Relaxed structures from a DFT study of interstitial H in amorphous InGaZnO4

They can include metastable forms and reference structures, such as a clean host or a free molecule. Learned potentials proposed many of the starting structures, and made any amorphous part.

A periodic cell (24 Ga, 1 H, 24 In, 96 O and 24 Zn atoms, charge -1), relaxed in r2SCAN:
169
Lattice="12.855 0 0 0 12.855 0 0 0 12.855" pbc="T T T"
O 6.61 10.166 0.015
O 5.939 7.384 0.136
O 11.416 8.497 0.106
In 2.509 7.786 0.562
O 9.275 5.232 0.695
O 2.941 9.937 0.71
O 8.481 8.061 0.753
Zn 4.746 10.812 0.833
O 0.643 4.171 0.977
H 11.438 7.125 1.005
O 0.233 10.944 1.026
In 7.98 11.575 1.002
Ga 5.925 0.843 1.076
Zn 11.321 10.22 1.101
Zn 8.129 3.593 1.166
In 5.287 5.819 1.328
In 11.352 4.371 1.354
Ga 6.774 8.642 1.352
Zn 0.679 0.421 1.525
Ga 10.34 1.047 1.572
O 11.631 6.438 1.701
O 4.452 1.73 1.786
O 9.92 2.818 1.822
Zn 2.155 3.355 1.808
Zn 9.253 6.669 1.916
Zn 0.613 6.928 1.92
O 6.131 12.137 2.02
O 7.109 1.975 2.064
O 6.7 4.588 2.08
O 2.301 12.275 2.057
O 3.778 6.943 2.214
O 5.267 9.487 2.207
O 11.846 0.559 2.537
O 7.79 10.037 2.547
O 9.153 12.757 2.452
O 3.7 4.245 2.584
In 1.567 10.469 2.733
O 1.522 1.873 2.884
O 6.555 7.168 2.917
O 10.627 10.306 2.926
In 5.551 3.082 3.079
O 0.566 8.516 3.201
In 3.297 0.75 3.266
O 11.861 3.99 3.434
O 9.791 7.723 3.425
Zn 7.912 0.933 3.586
O 8.984 5.066 3.589
Ga 3.286 5.705 3.553
Zn 4.821 8.174 3.581
Ga 9.124 9.397 3.584
O 1.434 6.067 3.673
In 6.087 10.905 3.655
Zn 10.907 12.13 3.747
Ga 7.178 5.644 3.842
Zn 9.727 3.25 3.943
O 2.917 9.405 3.944
Zn 11.909 9.281 4.039
In 12.734 1.986 4.233
O 0.022 11.104 4.189
Ga 1.895 7.932 4.448
O 4.277 12.032 4.436
Ga 0.145 4.968 4.487
O 4.408 2.037 4.608
O 5.76 4.657 4.569
O 7.926 2.543 4.694
O 10.718 1.792 4.767
In 10.011 6.339 4.934
O 3.612 6.979 4.877
O 6.991 12.527 4.9
O 5.607 9.429 5.069
O 1.01 3.575 5.303
O 8.578 9.706 5.327
Zn 3.772 10.369 5.411
O 12.019 6.127 5.479
O 7.852 6.568 5.514
O 10.107 11.941 5.642
O 11.141 8.789 5.722
In 5.229 0.488 5.803
O 0.606 0.669 5.763
Ga 0.545 11.724 5.826
Zn 4.744 3.692 5.882
Zn 8.154 11.54 6.053
O 1.411 8.095 6.225
In 7.087 8.477 6.26
O 2.151 11.066 6.388
Zn 10.524 0.934 6.467
Ga 10.591 10.346 6.517
O 9.794 4.97 6.592
In 7.704 2.661 6.695
O 3.436 4.784 6.717
Zn 12.452 7.692 6.667
Ga 1.877 3.808 6.927
O 5.63 2.297 6.983
In 3.863 6.872 7.017
Ga 8.204 5.695 7.193
O 12.245 11.018 7.151
O 5.879 7.084 7.347
O 3.88 9.217 7.261
Ga 2.02 9.495 7.299
O 8.685 0.945 7.403
Zn 11.516 5.195 7.524
O 7.158 10.402 7.524
Zn 0.764 1.127 7.712
O 11.75 1.758 7.702
O 2.408 2.23 7.74
O 4.664 12.629 7.668
O 0.62 4.808 7.809
O 7.49 4.224 8.074
O 8.383 7.311 8.079
O 9.832 10.068 8.179
O 11.69 7.05 8.266
In 5.147 10.673 8.29
In 4.298 1.813 8.583
O 2.749 7.031 8.792
O 1.216 9.453 8.902
Zn 6.707 7.214 9.12
In 10.072 8.049 9.061
Ga 8.263 10.622 9.14
Ga 8.592 0.972 9.243
Ga 11.44 2.631 9.248
In 12.452 10.763 9.218
O 0.935 12.59 9.173
O 11.187 4.452 9.343
In 1.195 5.861 9.464
Zn 2.679 12.035 9.64
O 6.891 1.549 9.718
O 4.708 3.431 9.916
O 3.78 10.553 9.873
O 6.509 11.145 9.922
O 9.862 2.025 9.985
O 9.011 12.174 10.01
In 6.776 3.74 10.109
In 2.942 8.695 10.095
O 0.064 2.143 10.237
O 5.414 8.217 10.165
O 3.991 0.629 10.295
O 8.359 9.141 10.315
O 11.358 9.228 10.32
O 6.756 5.87 10.589
O 1.925 4.466 10.804
O 11.821 11.992 10.844
Ga 11.171 5.461 10.876
O 9.806 6.721 10.923
In 6.021 0.006 10.967
Ga 0.284 0.433 10.984
O 12.72 6.543 10.974
Zn 6.427 9.515 11.127
Ga 3.595 3.912 11.327
Ga 5.168 6.757 11.429
Ga 12.509 8.326 11.468
O 1.226 9.269 11.526
Ga 10.141 12.268 11.521
O 3.37 7.346 11.6
O 1.916 12.282 11.659
Zn 9.712 2.685 11.812
O 8.016 3.645 11.814
Zn 8.323 5.686 11.904
In 0.619 3.233 11.984
O 11.313 3.997 12.046
In 9.532 8.782 12.021
Ga 3.228 0.74 12.072
O 4.681 5.048 12.269
O 2.851 2.502 12.358
O 7.238 0.367 12.606
O 10.148 0.909 12.59
Ga 1.564 10.726 12.627
O 0.292 1.237 12.688
O 9.733 10.894 12.74
O 4.646 12.629 12.699

A periodic cell (24 Ga, 1 H, 24 In, 96 O and 24 Zn atoms, charge -1), relaxed in HSE06:
169
Lattice="12.855 0 0 0 12.855 0 0 0 12.855" pbc="T T T"
O 5.973 7.397 0.119
O 11.417 8.509 0.068
In 2.509 7.801 0.549
O 9.258 5.226 0.703
O 2.972 9.936 0.671
O 8.496 8.083 0.76
Zn 4.757 10.81 0.827
H 11.419 7.108 0.95
O 0.623 4.137 0.985
O 0.248 10.911 1.026
In 7.983 11.584 1.002
Ga 5.917 0.827 1.096
Zn 11.319 10.223 1.096
Zn 8.124 3.592 1.195
In 11.345 4.372 1.35
In 5.34 5.862 1.332
Ga 6.788 8.682 1.309
Zn 0.669 0.418 1.532
Ga 10.332 1.04 1.563
O 11.616 6.442 1.654
O 4.43 1.704 1.794
O 9.922 2.813 1.811
Zn 2.112 3.351 1.864
Zn 9.243 6.671 1.917
Zn 0.573 7.004 1.91
O 6.11 12.105 2.011
O 7.072 1.959 2.106
O 6.659 4.551 2.072
O 2.283 12.259 2.076
O 3.773 6.916 2.169
O 5.288 9.46 2.194
O 9.136 12.765 2.446
O 11.832 0.539 2.506
O 7.792 10.042 2.529
O 3.648 4.215 2.667
In 1.532 10.478 2.753
O 1.518 1.844 2.918
O 6.534 7.101 2.932
O 10.611 10.314 2.925
In 5.499 3.072 3.066
O 0.534 8.546 3.224
In 3.296 0.72 3.27
O 11.843 3.996 3.434
O 9.781 7.711 3.443
Ga 3.221 5.729 3.508
Zn 7.895 0.921 3.607
O 8.973 5.044 3.587
Zn 4.825 8.15 3.562
Ga 9.116 9.386 3.573
In 6.088 10.883 3.647
O 1.388 6.095 3.659
Zn 10.889 12.154 3.754
Zn 9.776 3.22 3.945
Ga 7.175 5.596 3.865
O 2.895 9.394 3.913
Zn 11.888 9.328 4.059
O 0.011 11.141 4.21
In 12.778 1.981 4.276
Ga 1.871 7.941 4.448
O 4.277 12.014 4.428
Ga 0.113 4.988 4.481
O 4.4 1.997 4.612
O 5.853 4.533 4.613
O 8.049 2.488 4.745
O 10.791 1.741 4.758
In 9.982 6.306 4.925
O 3.588 6.968 4.852
O 6.966 12.503 4.908
O 5.594 9.408 5.042
O 0.988 3.612 5.314
O 8.505 9.672 5.286
Zn 3.763 10.346 5.383
O 11.988 6.153 5.456
O 7.847 6.545 5.53
O 11.149 8.869 5.748
O 10.075 11.937 5.66
In 5.211 0.461 5.804
O 0.682 0.679 5.784
Ga 0.558 11.743 5.843
Zn 4.715 3.659 5.878
Zn 8.135 11.479 6.03
O 1.399 8.09 6.222
In 7.061 8.456 6.242
O 2.143 11.033 6.368
Zn 10.504 0.962 6.481
O 9.802 4.968 6.594
Ga 10.63 10.406 6.567
In 7.674 2.661 6.699
O 3.435 4.791 6.707
Zn 12.422 7.705 6.653
Ga 1.869 3.837 6.933
O 5.617 2.269 6.988
In 3.854 6.87 6.995
Ga 8.223 5.687 7.205
O 3.887 9.217 7.242
O 12.251 11.103 7.2
O 5.854 7.092 7.328
Ga 2.034 9.477 7.293
O 8.701 1 7.431
Zn 11.511 5.22 7.547
O 7.133 10.381 7.529
Zn 0.779 1.138 7.733
O 11.769 1.776 7.702
O 4.643 12.619 7.66
O 2.412 2.27 7.758
O 0.636 4.848 7.827
O 7.486 4.219 8.069
O 8.365 7.292 8.101
O 11.625 7.078 8.238
O 9.791 10.073 8.166
In 5.145 10.677 8.279
In 4.289 1.82 8.586
O 2.761 7.043 8.781
O 1.235 9.459 8.892
Zn 6.672 7.183 9.103
In 10.045 8.076 9.056
Ga 8.252 10.636 9.14
In 12.505 10.778 9.244
O 0.965 12.6 9.197
Ga 8.612 0.989 9.258
Ga 11.458 2.635 9.252
O 11.191 4.449 9.347
In 1.254 5.849 9.487
O 6.916 1.554 9.744
Zn 2.713 12.039 9.659
O 3.789 10.532 9.848
O 4.721 3.422 9.932
O 6.508 11.166 9.915
O 9.9 2.012 9.998
O 9.012 12.182 10.012
In 6.782 3.738 10.104
In 2.946 8.695 10.094
O 5.421 8.207 10.172
O 4.021 0.629 10.287
O 0.076 2.151 10.25
O 8.377 9.165 10.326
O 11.375 9.245 10.281
O 6.742 5.852 10.583
O 1.946 4.471 10.835
O 11.834 12.007 10.844
Ga 11.193 5.479 10.861
O 12.736 6.564 10.93
O 9.82 6.729 10.927
In 6.049 0.019 10.976
Ga 0.301 0.44 10.989
Zn 6.437 9.524 11.104
Ga 3.619 3.913 11.348
Ga 5.171 6.76 11.433
Ga 12.512 8.344 11.434
O 1.222 9.295 11.502
Ga 10.152 12.271 11.515
O 3.373 7.358 11.596
O 1.937 12.284 11.668
Zn 9.735 2.697 11.809
O 8.029 3.645 11.791
Zn 8.344 5.666 11.882
In 0.635 3.229 11.992
O 11.329 4.026 12.045
In 9.534 8.789 12.022
Ga 3.247 0.743 12.059
O 2.87 2.496 12.338
O 4.679 5.071 12.29
O 7.237 0.366 12.63
O 10.15 0.907 12.586
Ga 1.582 10.725 12.631
O 0.327 1.239 12.684
O 9.733 10.902 12.735
O 4.665 12.646 12.684
O 6.621 10.18 12.851

A periodic cell (24 Ga, 24 In, 96 O and 24 Zn atoms), relaxed in r2SCAN:
168
Lattice="12.855 0 0 0 12.855 0 0 0 12.855" pbc="T T T"
O 5.792 7.639 0.069
O 11.478 8.7 0.239
O 2.99 10.033 0.65
O 7.942 5.327 0.697
In 3.743 8.148 0.732
O 8.455 8.173 0.682
O 0.309 10.89 0.946
Zn 4.642 11.075 0.889
In 7.882 11.746 0.945
O 0.817 3.925 1.002
Zn 11.264 10.946 1.147
Ga 5.73 0.924 1.168
In 5.88 5.834 1.201
Ga 6.815 8.876 1.214
O 10.974 6.088 1.434
Zn 0.693 0.377 1.508
Ga 10.186 1.067 1.458
In 11.678 4.209 1.46
Zn 2.451 3.076 1.695
Zn 9.083 6.568 1.714
O 9.97 2.862 1.848
Zn 8.074 3.649 1.796
O 11.665 0.083 1.894
O 4.234 1.688 1.989
O 3.969 6.599 2.021
Zn 11.694 7.736 1.95
O 5.937 12.13 2.032
O 5.169 9.303 2.12
O 2.343 12.205 2.085
O 6.927 1.968 2.297
O 8.995 12.853 2.396
O 7.707 10.117 2.476
O 6.367 4.471 2.602
In 1.46 10.462 2.684
O 1.418 1.73 2.868
O 6.727 7.031 2.982
O 10.539 10.483 2.96
O 3.448 3.99 3.113
O 0.204 8.583 3.053
O 9.887 7.783 3.233
In 5.279 2.944 3.362
In 3.134 0.605 3.49
O 8.933 4.913 3.511
Ga 3.257 5.707 3.478
Ga 9.089 9.428 3.475
O 11.915 3.899 3.603
Zn 5.077 7.94 3.637
Zn 7.853 0.903 3.695
O 1.458 6.135 3.651
In 6.027 10.904 3.676
O 2.711 9.18 3.766
Zn 10.918 12.336 3.769
Zn 10.054 3.113 3.942
Ga 7.16 5.471 4.045
Zn 11.824 9.591 4.16
O 0.015 11.292 4.175
Ga 1.502 7.885 4.269
O 11.128 1.313 4.532
In 0.187 2.041 4.495
Ga 0.202 5.059 4.499
O 4.198 11.869 4.515
In 10.015 6.282 4.718
O 3.949 6.797 4.796
O 4.219 1.864 4.858
O 8.645 2.204 4.873
O 5.573 9.365 4.993
O 6.856 12.524 4.961
O 6.316 4.071 5.144
O 12.027 6.382 5.169
O 8.44 9.683 5.179
Zn 3.666 10.096 5.272
O 1.059 3.72 5.414
O 7.943 6.536 5.489
O 9.941 11.973 5.722
O 1.091 0.661 5.8
O 11.146 8.979 5.803
Ga 0.598 11.77 5.858
In 5.066 0.306 5.994
Zn 8.072 11.478 6.03
Zn 4.67 3.604 6.084
O 1.356 7.963 6.119
In 7.108 8.452 6.204
O 2.083 10.836 6.257
Zn 10.339 1.053 6.358
In 7.553 2.762 6.502
O 9.953 5.048 6.51
Zn 12.345 7.686 6.645
Ga 10.606 10.511 6.633
O 3.466 4.806 6.845
In 3.88 6.888 6.936
O 5.591 2.141 7.099
Ga 1.874 3.913 7.067
Ga 8.357 5.711 7.173
O 3.833 9.12 7.176
O 12.223 11.264 7.193
O 5.899 7.124 7.268
Ga 1.962 9.332 7.258
O 8.617 1.13 7.393
O 11.791 1.893 7.503
O 7.134 10.358 7.533
Zn 0.786 1.158 7.711
Zn 11.486 5.215 7.661
O 4.424 12.489 7.835
O 2.362 2.337 7.873
O 0.584 4.918 7.866
O 7.54 4.273 7.953
O 8.427 7.333 8.058
O 11.657 7.087 8.288
O 9.849 10.112 8.259
In 5.118 10.513 8.326
In 4.241 1.893 8.686
O 2.75 7.054 8.774
O 1.102 9.368 8.833
Zn 6.697 7.291 9.018
In 10.052 8.079 9.129
O 0.973 12.59 9.083
Ga 8.53 1.044 9.201
Ga 11.472 2.585 9.163
Ga 8.223 10.659 9.16
In 12.45 10.754 9.232
O 11.18 4.4 9.425
In 1.205 5.927 9.533
Zn 2.798 12.087 9.462
O 6.856 1.586 9.778
O 3.704 10.484 9.826
O 10.041 1.753 9.947
O 4.735 3.555 9.89
In 6.803 3.816 9.915
O 6.443 11.224 9.926
O 8.928 12.216 9.969
O 5.416 8.312 10.086
In 2.845 8.673 10.123
O 0.051 2.111 10.259
O 3.866 0.736 10.357
O 6.677 5.964 10.446
O 8.354 9.201 10.369
O 11.328 9.236 10.425
O 2.028 4.495 10.792
O 11.849 12.033 10.848
Ga 0.423 0.364 10.852
In 5.904 0.093 11.002
Ga 11.149 5.429 10.968
O 12.702 6.517 11.046
O 9.845 6.764 11.007
Zn 6.419 9.584 11.101
O 8.412 3.902 11.153
Ga 5.169 6.79 11.303
Ga 3.725 4.014 11.385
Ga 10.131 12.439 11.373
O 1.205 9.151 11.502
O 1.961 12.068 11.455
Ga 12.466 8.287 11.571
Zn 9.788 2.756 11.652
Zn 8.268 5.756 11.697
O 3.391 7.379 11.661
In 0.731 3.266 11.912
Ga 2.969 0.814 12.117
O 11.383 3.977 12.136
In 9.631 8.975 12.066
O 4.869 5.132 12.275
O 10.053 1.034 12.492
O 0.985 1.172 12.539
O 3.103 2.667 12.496
Ga 1.557 10.635 12.503
O 7.058 0.547 12.693
O 9.695 11.104 12.701
O 4.491 12.806 12.735
O 6.522 10.348 12.829
